Relaxed structures from a DFT study of Ir(CO)3 adsorbed on Al/Ir-terminated IrAl(110)

They can include metastable forms and reference structures, such as a clean host or a free molecule. Learned potentials proposed many of the starting structures, and made any amorphous part.

A slab (Al32C3Ir33O3), relaxed in rev-vdW-DF2 with the first 32 atoms held:
71
Lattice="10.4141 0 0 -3.4714 9.8185 0 0 0 25" pbc="T T F"
Ir 0.868 1.227 6
Al 3.471 1.227 6
Ir 6.075 1.227 6
Al 8.678 1.227 6
Al 0 3.682 6
Ir 2.603 3.682 6
Al 5.207 3.682 6
Ir 7.81 3.682 6
Ir -0.868 6.136 6
Al 1.736 6.136 6
Ir 4.339 6.136 6
Al 6.943 6.136 6
Al -1.736 8.591 6
Ir 0.868 8.591 6
Al 3.471 8.591 6
Ir 6.075 8.591 6
Al 0 0 8.126
Ir 2.603 0 8.126
Al 5.207 0 8.126
Ir 7.81 0 8.126
Ir -0.868 2.455 8.126
Al 1.736 2.455 8.126
Ir 4.339 2.455 8.126
Al 6.943 2.455 8.126
Al -1.736 4.909 8.126
Ir 0.868 4.909 8.126
Al 3.471 4.909 8.126
Ir 6.075 4.909 8.126
Ir -2.603 7.364 8.126
Al 0 7.364 8.126
Ir 2.603 7.364 8.126
Al 5.207 7.364 8.126
Ir 0.859 1.214 10.192
Ir 6.014 1.272 10.239
Ir 2.6 3.676 10.236
Ir 7.811 3.684 10.199
Ir -0.805 6.094 10.239
Ir 4.346 6.146 10.194
Ir 0.87 8.592 10.199
Ir 6.075 8.591 10.188
Al 3.451 1.221 10.299
Al 8.654 1.218 10.251
Al 0.001 3.661 10.299
Al 5.209 3.707 10.293
Al 1.759 6.146 10.293
Al 6.968 6.147 10.254
Al -1.736 8.565 10.251
Al 3.473 8.618 10.254
Ir 7.798 0.01 12.267
Ir 9.479 2.403 12.265
Ir 6.136 4.966 12.267
Ir -2.59 7.356 12.267
Ir 2.637 7.441 12.267
Ir -0.894 9.738 12.265
Al 1.616 2.285 12.416
Ir 4.356 2.484 12.443
Ir 0.89 4.934 12.443
Al 3.561 5.036 12.405
Al 5.196 0.02 12.52
Al 6.933 2.459 12.52
Al -1.713 4.905 12.521
Al 0.008 7.356 12.52
Al 5.242 7.413 12.557
Al 6.903 9.762 12.563
Ir 2.493 3.525 14.292
C 4.364 2.669 14.491
C 1.062 5.004 14.491
O 5.104 2.473 15.391
O 0.631 5.637 15.391
C 1.892 2.675 15.879
O 1.496 2.116 16.804

A slab (Al32C3Ir33O3), relaxed in rev-vdW-DF2 with the first 32 atoms held:
71
Lattice="10.4141 0 0 -3.4714 9.8185 0 0 0 25" pbc="T T F"
Ir 0.868 1.227 6
Al 3.471 1.227 6
Ir 6.075 1.227 6
Al 8.678 1.227 6
Al 0 3.682 6
Ir 2.603 3.682 6
Al 5.207 3.682 6
Ir 7.81 3.682 6
Ir -0.868 6.136 6
Al 1.736 6.136 6
Ir 4.339 6.136 6
Al 6.943 6.136 6
Al -1.736 8.591 6
Ir 0.868 8.591 6
Al 3.471 8.591 6
Ir 6.075 8.591 6
Al 0 0 8.126
Ir 2.603 0 8.126
Al 5.207 0 8.126
Ir 7.81 0 8.126
Ir -0.868 2.455 8.126
Al 1.736 2.455 8.126
Ir 4.339 2.455 8.126
Al 6.943 2.455 8.126
Al -1.736 4.909 8.126
Ir 0.868 4.909 8.126
Al 3.471 4.909 8.126
Ir 6.075 4.909 8.126
Ir -2.603 7.364 8.126
Al 0 7.364 8.126
Ir 2.603 7.364 8.126
Al 5.207 7.364 8.126
Ir 0.896 1.199 10.222
Ir 6.026 1.254 10.238
Ir 2.639 3.665 10.222
Ir 7.806 3.685 10.192
Ir -0.873 6.139 10.192
Ir 4.337 6.143 10.192
Al 6.938 6.14 10.247
Ir 0.826 8.629 10.238
Ir 6.068 8.591 10.192
Al 3.463 1.233 10.33
Al 8.675 1.233 10.254
Al 0.005 3.678 10.267
Al 5.216 3.705 10.281
Al 1.729 6.138 10.254
Al -1.754 8.575 10.281
Al 3.461 8.598 10.267
Ir 7.82 0.025 12.258
Ir 9.529 2.461 12.266
Ir 0.856 4.924 12.265
Ir 6.095 4.964 12.264
Ir 2.583 7.346 12.258
Ir 7.765 7.327 12.264
Al 1.674 2.498 12.477
Al 6.964 2.488 12.466
Ir 4.314 2.583 12.454
Al 3.453 4.975 12.508
Al -0.024 7.333 12.466
Al 5.172 7.389 12.543
Ir -0.997 9.799 12.455
Al 1.812 9.765 12.491
Al 6.875 9.813 12.508
Al -1.728 4.904 12.55
Ir 4.094 0.788 14.5
C 4.508 2.76 14.512
C -1.096 9.554 14.512
O 4.638 3.624 15.31
O -1.865 9.141 15.311
C 4.894 0.224 16.1
O 1.972 9.656 17.039

A slab (Al32C3Ir33O3), relaxed in rev-vdW-DF2 with the first 32 atoms held:
71
Lattice="10.4141 0 0 -3.4714 9.8185 0 0 0 25" pbc="T T F"
Ir 0.868 1.227 6
Al 3.471 1.227 6
Ir 6.075 1.227 6
Al 8.678 1.227 6
Al 0 3.682 6
Ir 2.603 3.682 6
Al 5.207 3.682 6
Ir 7.81 3.682 6
Ir -0.868 6.136 6
Al 1.736 6.136 6
Ir 4.339 6.136 6
Al 6.943 6.136 6
Al -1.736 8.591 6
Ir 0.868 8.591 6
Al 3.471 8.591 6
Ir 6.075 8.591 6
Al 0 0 8.126
Ir 2.603 0 8.126
Al 5.207 0 8.126
Ir 7.81 0 8.126
Ir -0.868 2.455 8.126
Al 1.736 2.455 8.126
Ir 4.339 2.455 8.126
Al 6.943 2.455 8.126
Al -1.736 4.909 8.126
Ir 0.868 4.909 8.126
Al 3.471 4.909 8.126
Ir 6.075 4.909 8.126
Ir -2.603 7.364 8.126
Al 0 7.364 8.126
Ir 2.603 7.364 8.126
Al 5.207 7.364 8.126
Ir 0.896 1.199 10.222
Ir 6.025 1.254 10.238
Ir 2.639 3.665 10.222
Ir 7.806 3.686 10.192
Ir -0.873 6.14 10.192
Ir 4.336 6.143 10.191
Al 6.938 6.14 10.247
Ir 0.826 8.629 10.238
Ir 6.067 8.591 10.191
Al 3.463 1.234 10.33
Al 8.674 1.234 10.254
Al 0.005 3.678 10.267
Al 5.215 3.705 10.282
Al 1.728 6.138 10.254
Al -1.755 8.576 10.282
Al 3.461 8.598 10.267
Ir 7.82 0.025 12.258
Ir 9.528 2.461 12.266
Ir 0.856 4.925 12.266
Ir 6.094 4.965 12.264
Ir 2.583 7.346 12.258
Ir 7.765 7.327 12.264
Al 1.673 2.499 12.477
Al 6.962 2.489 12.466
Ir 4.312 2.583 12.455
Al 3.453 4.976 12.508
Al -0.026 7.334 12.466
Al 5.171 7.389 12.543
Ir -0.999 9.801 12.454
Al 1.811 9.765 12.489
Al 6.874 9.813 12.508
Al -1.729 4.904 12.55
Ir 4.096 0.785 14.499
C 4.505 2.757 14.513
C -1.099 9.561 14.512
O 4.63 3.621 15.312
O -1.871 9.155 15.312
C 4.904 0.211 16.091
O 1.991 9.633 17.02

A slab (Al32C3Ir33O3), relaxed in rev-vdW-DF2 with the first 32 atoms held:
71
Lattice="10.4141 0 0 -3.4714 9.8185 0 0 0 25" pbc="T T F"
Ir 0.868 1.227 6
Al 3.471 1.227 6
Ir 6.075 1.227 6
Al 8.678 1.227 6
Al 0 3.682 6
Ir 2.603 3.682 6
Al 5.207 3.682 6
Ir 7.81 3.682 6
Ir -0.868 6.136 6
Al 1.736 6.136 6
Ir 4.339 6.136 6
Al 6.943 6.136 6
Al -1.736 8.591 6
Ir 0.868 8.591 6
Al 3.471 8.591 6
Ir 6.075 8.591 6
Al 0 0 8.126
Ir 2.603 0 8.126
Al 5.207 0 8.126
Ir 7.81 0 8.126
Ir -0.868 2.455 8.126
Al 1.736 2.455 8.126
Ir 4.339 2.455 8.126
Al 6.943 2.455 8.126
Al -1.736 4.909 8.126
Ir 0.868 4.909 8.126
Al 3.471 4.909 8.126
Ir 6.075 4.909 8.126
Ir -2.603 7.364 8.126
Al 0 7.364 8.126
Ir 2.603 7.364 8.126
Al 5.207 7.364 8.126
Ir 0.861 1.218 10.194
Ir 6.012 1.27 10.239
Ir 2.607 3.688 10.236
Ir 7.81 3.68 10.199
Ir -0.807 6.092 10.239
Ir 4.348 6.15 10.192
Ir 0.865 8.59 10.199
Ir 6.074 8.591 10.188
Al 3.448 1.218 10.293
Al 8.653 1.217 10.254
Al -0.002 3.657 10.294
Al 5.206 3.703 10.299
Al 1.755 6.143 10.299
Al 6.967 6.146 10.251
Al -1.737 8.565 10.254
Al 3.471 8.617 10.251
Ir 7.796 0.009 12.267
Ir 9.484 2.398 12.267
Ir 6.142 4.961 12.265
Ir -2.592 7.354 12.267
Ir 2.629 7.445 12.265
Ir -0.902 9.742 12.267
Al 1.645 2.329 12.405
Ir 4.316 2.429 12.443
Ir 0.851 4.881 12.443
Al 3.591 5.079 12.415
Al 5.199 0.008 12.52
Al 6.92 2.459 12.52
Al -1.726 4.905 12.521
Al 0.01 7.345 12.52
Al 5.246 7.42 12.563
Al 6.908 9.77 12.557
Ir 2.716 3.841 14.292
C 4.145 2.359 14.49
C 0.847 4.701 14.492
O 4.574 1.726 15.391
O 0.109 4.902 15.393
C 3.326 4.693 15.874
O 3.73 5.254 16.794

A slab (Al32C3Ir33O3), relaxed in rev-vdW-DF2 with the first 32 atoms held:
71
Lattice="10.4141 0 0 -3.4714 9.8185 0 0 0 25" pbc="T T F"
Ir 0.868 1.227 6
Al 3.471 1.227 6
Ir 6.075 1.227 6
Al 8.678 1.227 6
Al 0 3.682 6
Ir 2.603 3.682 6
Al 5.207 3.682 6
Ir 7.81 3.682 6
Ir -0.868 6.136 6
Al 1.736 6.136 6
Ir 4.339 6.136 6
Al 6.943 6.136 6
Al -1.736 8.591 6
Ir 0.868 8.591 6
Al 3.471 8.591 6
Ir 6.075 8.591 6
Al 0 0 8.126
Ir 2.603 0 8.126
Al 5.207 0 8.126
Ir 7.81 0 8.126
Ir -0.868 2.455 8.126
Al 1.736 2.455 8.126
Ir 4.339 2.455 8.126
Al 6.943 2.455 8.126
Al -1.736 4.909 8.126
Ir 0.868 4.909 8.126
Al 3.471 4.909 8.126
Ir 6.075 4.909 8.126
Ir -2.603 7.364 8.126
Al 0 7.364 8.126
Ir 2.603 7.364 8.126
Al 5.207 7.364 8.126
Ir 0.904 1.21 10.221
Ir 6.071 1.231 10.192
Ir 2.601 3.689 10.191
Al 5.202 3.685 10.247
Ir 7.806 3.685 10.192
Ir 4.332 6.137 10.191
Ir -0.91 6.175 10.239
Ir 0.818 8.618 10.238
Ir 6.103 8.563 10.222
Al 8.684 1.224 10.267
Al 3.48 1.25 10.282
Al -0.007 3.684 10.254
Al 1.725 6.144 10.267
Al 6.924 6.121 10.282
Al -1.744 8.598 10.329
Al 3.468 8.597 10.254
Ir 7.793 0.006 12.266
Ir 4.36 2.51 12.264
Ir 9.535 2.469 12.266
Ir 0.848 4.892 12.257
Ir 6.03 4.872 12.264
Ir 2.613 7.389 12.258
Al 5.228 0.034 12.466
Al 10.353 0.044 12.477
Ir 2.578 0.13 12.454
Al 1.718 2.522 12.508
Al 3.436 4.935 12.543
Al 8.654 4.879 12.466
Al 0.077 7.309 12.494
Ir 7.681 7.347 12.455
Al 5.138 7.358 12.508
Al 6.95 2.45 12.551
C 2.773 0.306 14.512
C 7.576 7.11 14.512
Ir -1.115 8.154 14.5
O 2.904 1.17 15.31
O 6.802 6.707 15.311
C -0.318 7.59 16.101
O 0.23 7.201 17.04
